Relaxed point defects in BaMgIn (P4/nmm)

Each is one defect in a periodic cell, named by the atoms that it adds and removes. Nearby atoms may have rearranged, and its site needn't be the most stable one. Unless it was free, the lattice is the bulk crystal's, which may come from another functional.

One Ba vacancy (Ba15In16Mg16), relaxed in r2SCAN:
47
Lattice="0 -10.0147 8.2528 -10.0147 0 8.2528 -20.0294 -20.0294 16.5056" pbc="T T T"
Ba -3.756 -3.756 5.503
In -6.198 -6.198 6.626
Mg -6.368 -8.763 8.182
Mg -1.315 -8.763 8.242
Mg -8.763 -6.368 8.182
Mg -8.763 -1.315 8.242
In -8.763 -8.763 10.018
In -3.788 -8.763 9.96
In -8.763 -3.788 9.96
Ba -11.261 -11.261 10.972
Ba -6.265 -11.261 10.972
Ba -11.261 -6.265 10.972
Ba -13.77 -13.77 13.755
Ba -8.763 -13.777 13.777
Ba -13.777 -8.763 13.777
Ba -8.763 -8.763 13.774
In -16.285 -16.285 14.798
In -11.255 -11.255 14.798
In -11.328 -16.213 14.879
In -16.213 -11.328 14.879
Mg -11.157 -18.778 16.435
Mg -18.778 -11.157 16.435
Mg -16.21 -18.778 16.494
Mg -13.838 -16.29 16.543
Mg -18.778 -16.21 16.494
Mg -16.29 -13.838 16.543
Mg -11.25 -13.703 16.543
Mg -13.703 -11.25 16.543
In -18.778 -18.778 17.985
In -13.738 -18.778 18.213
In -13.77 -13.77 18.197
In -18.778 -13.738 18.213
Ba -21.182 -21.182 19.338
Ba -16.373 -21.182 19.338
Ba -21.182 -16.373 19.338
Ba -16.373 -16.373 19.338
Ba -18.778 -23.778 22.03
Ba -23.778 -18.778 22.03
In -21.27 -26.3 23.051
In -26.3 -21.27 23.051
In -21.342 -21.342 23.132
Mg -23.718 -26.305 24.796
Mg -21.265 -23.852 24.796
Mg -26.305 -23.718 24.796
Mg -23.852 -21.265 24.796
In -23.785 -23.785 26.45
Ba -26.294 -26.294 27.478

One Mg vacancy (Ba16In16Mg15), relaxed in r2SCAN:
47
Lattice="0 -10.0147 8.2528 -10.0147 0 8.2528 -20.0294 -20.0294 16.5056" pbc="T T T"
Ba -3.766 -3.767 5.567
In -6.284 -6.262 6.54
Mg -1.32 -8.763 8.215
Mg -3.786 -6.284 8.249
Mg -8.783 -1.275 8.221
Mg -6.212 -8.763 8.275
Mg -8.774 -6.198 8.275
Mg -6.295 -3.772 8.256
In -8.781 -8.763 9.92
In -3.73 -8.763 10.004
In -8.781 -3.699 9.994
Ba -11.292 -11.271 10.99
Ba -6.27 -11.27 10.99
Ba -11.292 -6.254 10.99
Ba -13.812 -8.763 13.747
Ba -8.748 -8.763 13.746
Ba -13.78 -13.758 13.82
Ba -8.771 -13.781 13.75
In -16.284 -16.286 14.825
In -11.27 -16.28 14.796
In -16.299 -11.264 14.793
In -11.263 -11.248 14.829
In -16.36 -18.777 16.547
Mg -11.318 -18.777 16.506
Mg -18.798 -16.25 16.474
Mg -13.749 -16.265 16.496
Mg -16.309 -13.753 16.509
Mg -11.263 -13.782 16.503
Mg -18.789 -11.327 16.528
Mg -13.801 -11.241 16.502
In -13.826 -18.777 18.212
In -18.795 -13.826 18.246
In -13.786 -13.768 18.184
Ba -16.254 -21.285 19.212
Ba -16.254 -16.27 19.212
Ba -21.353 -21.325 19.269
Ba -21.353 -16.229 19.269
Ba -18.786 -23.773 22.003
Ba -23.805 -18.777 22.041
Ba -18.777 -18.777 22.176
In -21.285 -21.275 23.049
In -21.277 -26.307 23.081
In -26.299 -21.268 23.078
Mg -23.764 -21.29 24.749
Mg -21.277 -23.772 24.756
In -23.801 -23.787 26.437
Ba -26.299 -26.285 27.495

One In vacancy (Ba16In15Mg16), relaxed in r2SCAN:
47
Lattice="0 -10.0147 8.2528 -10.0147 0 8.2528 -20.0294 -20.0294 16.5056" pbc="T T T"
Ba -3.756 -3.756 5.568
In -6.267 -6.267 6.559
Mg -1.282 -8.763 8.208
Mg -8.763 -1.282 8.208
Mg -6.184 -8.763 8.283
Mg -3.758 -6.28 8.251
Mg -8.763 -6.184 8.283
Mg -6.28 -3.758 8.251
In -8.763 -8.763 9.9
In -3.705 -8.763 9.99
In -8.763 -3.705 9.99
Ba -11.276 -11.276 10.99
Ba -6.25 -11.276 10.99
Ba -11.276 -6.25 10.99
Ba -8.763 -13.783 13.745
Ba -13.783 -8.763 13.745
Ba -8.763 -8.763 13.709
Ba -13.77 -13.77 13.82
In -16.285 -16.285 14.819
In -11.258 -16.282 14.812
In -16.282 -11.258 14.812
In -11.256 -11.256 14.819
Mg -16.244 -18.778 16.461
Mg -11.342 -18.778 16.536
Mg -13.768 -16.295 16.504
Mg -18.778 -16.244 16.461
Mg -16.295 -13.768 16.504
Mg -11.246 -13.773 16.504
Mg -18.778 -11.342 16.536
Mg -13.773 -11.246 16.504
In -13.821 -18.778 18.243
In -18.778 -13.821 18.243
In -13.77 -13.77 18.182
Ba -21.315 -21.315 19.259
Ba -16.24 -21.315 19.259
Ba -21.315 -16.24 19.259
Ba -16.24 -16.24 19.259
Ba -18.778 -23.772 21.997
Ba -23.772 -18.778 21.997
Ba -18.778 -18.778 22.211
In -21.27 -26.299 23.072
In -26.299 -21.27 23.072
In -21.273 -21.273 23.065
Mg -21.26 -23.782 24.756
Mg -23.782 -21.26 24.756
In -23.785 -23.785 26.434
Ba -26.279 -26.279 27.496
